Relaxed surfaces of GaIn4N5 (Cmc21)

Miller indices refer to the conventional cell with roughly a = 17.4 Å, b = 6.0 Å, c = 5.6 Å. A slab's termination, or an adsorbate's site, needn't be the most stable one. Unless it was free, the lattice is the bulk crystal's, which may come from another functional.

A (100) slab (4 Ga, 16 In and 20 N atoms), relaxed in r2SCAN with the first 16 atoms held:
40
Lattice="5.5858 0 0 0 6.0043 0 0 0 30.2063" pbc="T T F"
N 3.435 1.041 12.417
N 0.642 4.964 12.417
In 0.005 1.012 12.461
In 2.798 4.992 12.461
In 2.804 1.98 14.242
In 0.011 4.024 14.242
N 0.628 1.948 14.313
N 3.42 4.057 14.313
N 3.625 0.831 15.893
Ga 0.016 0.959 15.893
Ga 2.809 5.046 15.893
N 0.832 5.173 15.893
N 0.628 1.948 17.473
In 2.804 1.98 17.544
In 0.011 4.024 17.544
N 3.42 4.057 17.473
N 0.883 2.177 7.227
N 3.675 3.827 7.227
Ga 2.7 2.278 7.475
Ga 5.493 3.726 7.475
In 0.008 0.985 8.755
N 3.433 1.054 8.754
N 0.64 4.951 8.754
In 2.801 5.019 8.755
N 0.628 1.942 10.631
In 2.786 2.004 10.625
In 5.579 4 10.625
N 3.421 4.063 10.631
In 0.002 1.008 19.319
In 2.795 4.997 19.319
N 3.431 1.046 19.368
N 0.639 4.958 19.368
N 0.648 1.967 21.152
In 2.796 2.002 21.208
In 0.004 4.002 21.208
N 3.441 4.037 21.152
In 5.459 0.849 22.804
In 2.666 5.155 22.804
N 3.42 1.08 23.035
N 0.627 4.924 23.035

A (010) slab (8 Ga, 32 In and 40 N atoms), relaxed in r2SCAN:
80
Lattice="5.5858 0 0 0 17.446 0 0 0 24.6863" pbc="T T F"
N 3.659 0 7.298
N 3.415 3.481 7.305
N 3.415 13.966 7.305
N 3.427 7.147 7.433
N 3.427 10.299 7.433
In 5.447 3.417 7.528
In 5.447 14.029 7.528
In 5.462 7.064 7.625
In 5.462 10.382 7.625
Ga 5.421 0 7.722
In 2.828 1.682 8.23
In 2.826 5.284 8.203
In 2.826 12.162 8.203
In 2.828 15.764 8.23
N 0.673 1.602 8.303
N 0.68 5.22 8.268
Ga 2.855 8.723 8.342
N 0.68 12.226 8.268
N 0.673 15.844 8.303
N 0.874 8.723 8.532
N 3.649 8.723 10.212
N 3.446 5.241 10.339
N 3.446 12.205 10.339
N 3.433 1.59 10.391
In 0.011 1.667 10.435
In 0.01 5.28 10.374
Ga 0.024 8.723 10.373
In 0.01 12.166 10.374
In 0.011 15.78 10.435
N 3.433 15.856 10.391
In 2.825 3.444 11.298
N 0.668 3.49 11.317
N 0.655 7.125 11.29
In 2.834 7.052 11.296
N 0.655 10.321 11.29
In 2.834 10.394 11.296
N 0.668 13.956 11.317
In 2.825 14.002 11.298
Ga 2.835 0 11.352
N 0.854 0 11.517
N 3.647 0 13.169
Ga 0.042 0 13.335
In 0.033 3.444 13.389
N 3.461 3.49 13.369
In 0.041 7.052 13.39
N 3.448 7.125 13.397
N 3.448 10.321 13.397
In 0.041 10.394 13.39
In 0.033 14.002 13.389
N 3.461 13.956 13.369
N 0.64 1.59 14.295
In 2.804 1.667 14.251
N 0.654 5.241 14.348
In 2.803 5.28 14.312
Ga 2.817 8.723 14.313
N 0.654 12.205 14.348
In 2.803 12.166 14.312
In 2.804 15.78 14.251
N 0.64 15.856 14.295
N 0.856 8.723 14.475
N 3.667 8.723 16.154
Ga 0.062 8.723 16.345
N 3.466 1.602 16.383
N 3.473 5.22 16.418
N 3.473 12.226 16.418
N 3.466 15.844 16.383
In 0.035 1.682 16.456
In 0.033 5.284 16.483
In 0.033 12.162 16.483
In 0.035 15.764 16.456
Ga 2.628 0 16.964
In 2.67 7.064 17.061
In 2.67 10.382 17.061
In 2.654 3.417 17.158
In 2.654 14.029 17.158
N 0.634 7.147 17.253
N 0.634 10.299 17.253
N 0.867 0 17.388
N 0.622 3.481 17.381
N 0.622 13.966 17.381

A (510) slab (8 Ga, 32 In and 40 N atoms), relaxed in r2SCAN:
80
Lattice="5.5858 0 0 0 17.3613 0 0 0 24.7353" pbc="T T F"
N 0.618 0.1 7.195
N 0.615 13.877 7.239
N 0.622 10.374 7.268
In 2.647 0.121 7.465
N 0.635 6.855 7.513
In 2.644 13.906 7.48
N 0.889 3.695 7.577
In 2.641 10.376 7.602
In 2.675 6.883 7.662
Ga 2.688 3.591 7.797
In 0.043 1.875 8.174
N 3.475 1.921 8.239
In 0.026 15.677 8.156
N 3.678 5.126 8.327
Ga 0.072 5.234 8.323
In 0.033 12.135 8.275
N 3.465 15.694 8.268
In 0.035 8.678 8.37
N 3.472 12.171 8.356
N 3.462 8.659 8.546
N 0.651 1.734 10.311
N 0.643 5.301 10.262
N 0.651 15.582 10.278
In 2.796 1.771 10.363
In 2.807 5.293 10.398
Ga 2.811 8.75 10.449
N 0.638 12.035 10.437
In 2.798 15.59 10.377
N 0.851 8.866 10.458
In 2.808 12.096 10.457
N 3.458 0.009 11.349
In 0.033 3.524 11.293
In 0.036 7.068 11.316
N 3.445 7.124 11.311
N 3.645 10.296 11.306
Ga 0.041 10.409 11.336
In 0.03 17.333 11.333
N 3.462 3.524 11.38
In 0.035 13.868 11.398
N 3.441 13.866 11.508
N 0.648 10.473 13.227
In 2.828 10.472 13.337
N 0.67 3.454 13.356
In 2.826 3.454 13.442
N 0.665 6.969 13.386
In 2.823 7.007 13.402
Ga 2.834 13.931 13.4
N 0.852 14.043 13.43
N 0.652 17.216 13.424
In 2.829 17.272 13.419
In 0.014 1.686 14.337
In 0.015 12.243 14.279
N 3.431 12.304 14.298
N 3.644 15.474 14.277
Ga 0.018 15.59 14.286
In 0.003 5.207 14.373
N 3.444 5.244 14.424
In 0.005 8.749 14.358
N 3.436 1.678 14.474
N 3.443 8.758 14.458
N 0.669 15.681 16.19
Ga 2.865 1.744 16.412
N 0.885 1.852 16.409
N 0.679 12.169 16.379
In 2.828 15.662 16.365
N 0.682 5.057 16.496
N 0.672 8.645 16.467
In 2.826 12.205 16.461
In 2.836 5.104 16.561
In 2.819 8.662 16.579
Ga 5.481 3.388 16.938
In 5.468 0.096 17.073
In 5.434 13.963 17.133
N 3.428 0.123 17.222
N 3.682 3.284 17.158
In 5.44 6.857 17.27
In 5.437 10.434 17.255
N 3.411 6.879 17.54
N 3.408 10.463 17.496
N 3.414 13.965 17.467

A (110) slab (4 Ga, 16 In and 20 N atoms), relaxed in r2SCAN with the first 16 atoms held:
40
Lattice="5.5858 0 0 0 9.2252 0 0 0 24.9562" pbc="T T F"
In 0.005 5.333 10.579
N 3.435 5.3 10.62
In 2.804 7.332 10.914
N 0.628 7.388 10.861
N 3.42 1.837 11.827
In 0.011 1.894 11.773
N 0.642 3.925 12.067
In 2.798 3.892 12.109
In 0.011 7.997 12.847
N 3.42 8.075 12.855
Ga 2.809 0.665 13.276
N 0.832 0.707 13.396
In 0.005 4.551 14.023
N 3.435 4.603 14.035
N 0.642 6.577 14.33
In 2.798 6.628 14.342
N 3.432 6.147 7.173
In 5.479 6.242 7.376
N 0.894 8.006 7.788
Ga 2.708 7.699 7.894
N 3.431 2.634 8.289
In 5.477 2.661 8.486
N 0.665 4.628 8.582
In 2.824 4.624 8.564
N 3.656 8.562 9.321
Ga 0.041 8.598 9.406
N 0.651 1.181 9.815
In 2.817 1.282 9.778
N 3.638 1.241 14.978
Ga 0.028 1.251 15.126
N 0.639 3.078 15.493
In 2.802 3.168 15.529
N 3.455 7.245 16.362
In 0.026 7.299 16.365
In 2.664 9.201 16.393
N 0.614 0.103 16.536
In 5.475 3.991 17.286
N 3.428 3.759 17.49
In 2.678 5.698 17.624
N 0.634 5.86 17.829

A (310) slab (6 Ga, 24 In and 30 N atoms), relaxed in r2SCAN with the first 24 atoms held:
60
Lattice="5.5858 0 0 0 12.5382 0 0 0 26.7985" pbc="T T F"
In 0.005 0.958 11.274
N 3.435 1.009 11.262
N 0.628 6.369 11.347
In 2.804 6.343 11.421
In 0.005 4.408 12.027
N 3.435 4.398 12.079
Ga 2.809 9.693 12.368
N 0.832 9.785 12.457
In 0.011 7.811 12.843
N 3.42 7.884 12.815
In 2.804 0.414 13.227
N 0.628 0.341 13.255
N 3.625 10.979 13.613
Ga 0.016 11.07 13.702
N 0.642 3.828 13.991
In 2.798 3.817 14.043
In 0.011 1.883 14.649
N 3.42 1.857 14.722
N 0.642 7.216 14.808
In 2.798 7.267 14.796
N 3.435 5.322 15.439
In 0.005 5.271 15.451
N 0.628 10.682 15.525
In 2.804 10.656 15.598
N 0.628 2.044 7.173
In 2.665 1.918 7.463
N 3.435 0.022 7.842
In 5.483 0.269 7.974
N 0.877 5.465 8.36
Ga 2.679 5.303 8.539
In 0.031 3.56 8.565
N 3.454 3.574 8.613
N 0.63 8.577 9.084
In 2.68 8.591 9.219
N 3.666 6.697 9.397
Ga 0.066 6.792 9.454
N 0.652 12.035 9.807
In 2.803 12.039 9.814
In 0.024 10.082 10.428
N 3.438 10.094 10.528
N 0.624 2.903 10.613
In 2.777 2.937 10.652
In 5.58 8.727 16.202
N 3.421 8.716 16.28
Ga 2.84 1.495 16.574
N 0.868 1.564 16.629
N 3.435 12.219 16.991
In 0.016 12.149 17.062
Ga 5.471 2.91 17.531
N 0.671 4.645 17.473
In 2.834 4.694 17.497
N 3.663 2.767 17.717
N 0.658 8.17 18.248
In 2.813 8.149 18.335
In 5.44 6.247 18.625
N 3.405 6.196 18.867
In 2.705 11.464 18.865
N 0.656 11.669 19.03
In 5.466 9.794 19.431
N 3.425 9.697 19.689

A (530) slab (12 Ga, 48 In and 60 N atoms), relaxed in r2SCAN:
120
Lattice="5.5858 0 0 0 30.1686 0 0 0 23.3146" pbc="T T F"
N 0.653 25.082 7.112
N 0.627 12.984 7.166
N 3.464 22.992 7.212
N 3.44 5.085 7.255
N 0.65 7.223 7.281
N 3.435 17.252 7.263
In 2.699 24.917 7.332
N 3.684 29.162 7.259
N 0.657 0.916 7.372
In 5.511 23.152 7.429
In 2.711 0.801 7.515
In 5.488 5.285 7.453
In 2.699 7.025 7.509
N 3.438 10.811 7.484
In 2.66 12.743 7.451
In 5.485 17.389 7.463
In 5.484 11.078 7.605
N 0.907 19.193 7.568
Ga 5.467 29.417 7.628
Ga 2.719 18.907 7.724
In 0.021 26.17 8.836
In 0.013 14.019 8.942
In 2.801 16.068 8.934
N 3.453 26.127 8.935
N 0.658 28.235 8.926
In 2.826 28.172 8.94
N 0.666 4.045 9.011
In 2.818 4.016 8.997
N 3.441 14.03 8.983
N 0.647 16.059 8.979
N 3.671 20.002 8.974
Ga 0.056 20.09 9.039
N 0.66 21.935 9.041
In 2.826 21.985 8.973
In 0.025 2.012 9.092
In 0.031 8.127 9.119
N 3.453 8.189 9.146
Ga 2.835 10.034 9.147
N 3.442 1.96 9.182
N 0.863 10.114 9.28
N 0.654 25.1 10.633
N 3.644 10.963 10.706
N 0.645 19.203 10.717
In 2.812 25.051 10.71
N 3.435 29.323 10.731
Ga 2.826 1.029 10.826
N 3.453 5.018 10.825
Ga 0.035 11.04 10.827
N 0.639 12.911 10.758
In 2.82 12.971 10.784
In 0.02 17.122 10.777
N 3.442 17.074 10.78
In 2.824 19.139 10.817
In 0.028 23.049 10.804
N 3.438 22.975 10.842
In 0.029 29.255 10.785
N 0.846 1.098 10.925
In 0.023 4.976 10.863
N 0.66 7.023 10.877
In 2.816 7.06 10.896
N 3.639 1.89 12.39
In 0.023 26.096 12.419
N 3.453 26.134 12.437
Ga 0.033 1.959 12.489
In 2.822 3.901 12.529
In 2.821 10.107 12.51
N 0.645 10.181 12.472
In 0.031 14.017 12.498
In 2.813 16.035 12.538
N 0.649 16.083 12.535
In 0.027 20.185 12.531
Ga 2.827 22.116 12.487
N 0.66 28.138 12.489
In 2.816 28.18 12.451
N 0.642 3.833 12.584
In 0.019 8.105 12.604
N 3.438 13.953 12.597
N 3.432 20.245 12.556
N 0.851 22.193 12.609
N 3.447 8.056 12.682
N 3.656 23.042 14.034
N 0.649 1.027 14.133
In 2.818 0.976 14.223
Ga 0.042 23.122 14.168
N 0.66 24.967 14.168
In 2.824 25.029 14.195
In 0.033 11.171 14.342
N 3.453 11.221 14.274
Ga 2.849 13.066 14.276
N 0.878 13.154 14.34
N 3.439 17.097 14.336
N 0.648 19.127 14.332
In 0.025 29.14 14.317
N 3.459 29.111 14.304
N 3.451 4.921 14.388
In 0.033 4.984 14.374
N 0.661 7.029 14.38
In 0.009 17.088 14.381
In 2.805 19.137 14.372
In 2.814 6.986 14.478
Ga 5.512 14.249 15.591
Ga 2.674 3.739 15.687
N 3.7 13.963 15.747
In 2.691 22.078 15.71
In 5.504 2.187 15.8
N 0.645 22.346 15.831
In 5.491 26.131 15.806
N 3.45 2.072 15.942
In 2.718 10.004 15.886
In 2.692 15.767 15.851
In 5.453 20.413 15.864
In 2.695 27.871 15.862
In 5.492 8.239 15.983
N 3.443 25.933 16.034
N 0.891 3.994 16.055
N 0.671 10.164 16.102
N 0.643 15.904 16.051
N 3.42 20.172 16.149
N 0.647 28.071 16.059
N 3.446 8.074 16.203

A (110) slab (8 Ga, 32 In and 40 N atoms), relaxed in r2SCAN:
80
Lattice="5.5858 0 0 0 18.4504 0 0 0 26.0146" pbc="T T F"
N 3.45 2.563 7.049
In 5.487 2.682 7.307
N 0.648 4.62 7.373
In 2.693 4.42 7.553
N 3.678 8.573 8.219
N 3.673 17.754 8.242
N 0.678 1.167 8.643
In 2.836 1.19 8.56
Ga 5.462 8.756 8.623
Ga 5.436 17.915 8.64
N 0.651 10.444 8.681
In 2.706 10.305 8.802
In 0.017 5.348 9.276
N 3.451 5.29 9.361
N 3.423 14.472 9.37
In 5.46 14.617 9.573
In 2.821 7.302 9.699
N 0.657 7.367 9.691
In 2.836 16.48 9.681
N 0.68 16.589 9.721
N 3.437 1.845 10.629
In 0.024 1.944 10.633
In 0.02 11.174 10.585
N 3.441 11.097 10.669
N 0.656 3.974 10.847
In 2.814 3.895 10.894
N 0.673 13.187 10.892
In 2.819 13.15 10.883
In 0.026 7.999 11.706
N 3.435 8.072 11.674
N 3.434 17.275 11.697
In 0.018 17.227 11.758
Ga 2.841 0.652 12.069
Ga 2.823 9.893 12.108
N 0.856 0.716 12.219
N 0.845 9.947 12.215
In 0.032 4.567 12.824
N 3.457 4.618 12.816
In 0.016 13.771 12.873
N 3.452 13.821 12.85
In 2.809 6.634 13.141
N 0.659 6.584 13.164
N 0.664 15.787 13.199
In 2.824 15.837 13.191
N 3.649 1.238 13.795
N 3.638 10.457 13.8
Ga 0.048 1.302 13.945
Ga 0.03 10.512 13.907
N 0.642 3.129 14.318
In 2.811 3.178 14.257
N 0.642 12.333 14.341
In 2.819 12.406 14.309
N 3.466 7.217 15.122
In 0.027 7.254 15.131
In 0.021 16.509 15.12
N 3.449 16.431 15.168
N 0.648 9.307 15.346
In 2.817 0.01 15.381
N 0.644 0.109 15.386
In 2.812 9.23 15.43
N 3.473 3.815 16.293
In 0.043 3.924 16.334
N 3.45 13.038 16.324
In 0.029 13.103 16.316
In 2.667 5.787 16.442
N 0.63 5.932 16.644
N 0.658 15.114 16.653
In 2.81 15.056 16.738
In 5.499 10.099 17.213
N 3.444 9.961 17.333
N 3.471 0.787 17.372
Ga 2.643 2.49 17.375
Ga 2.669 11.648 17.392
In 0.043 0.764 17.455
N 0.881 2.651 17.772
N 0.885 11.831 17.796
In 5.486 15.984 18.461
N 3.441 15.784 18.642
In 2.694 17.722 18.708
N 0.657 17.841 18.965
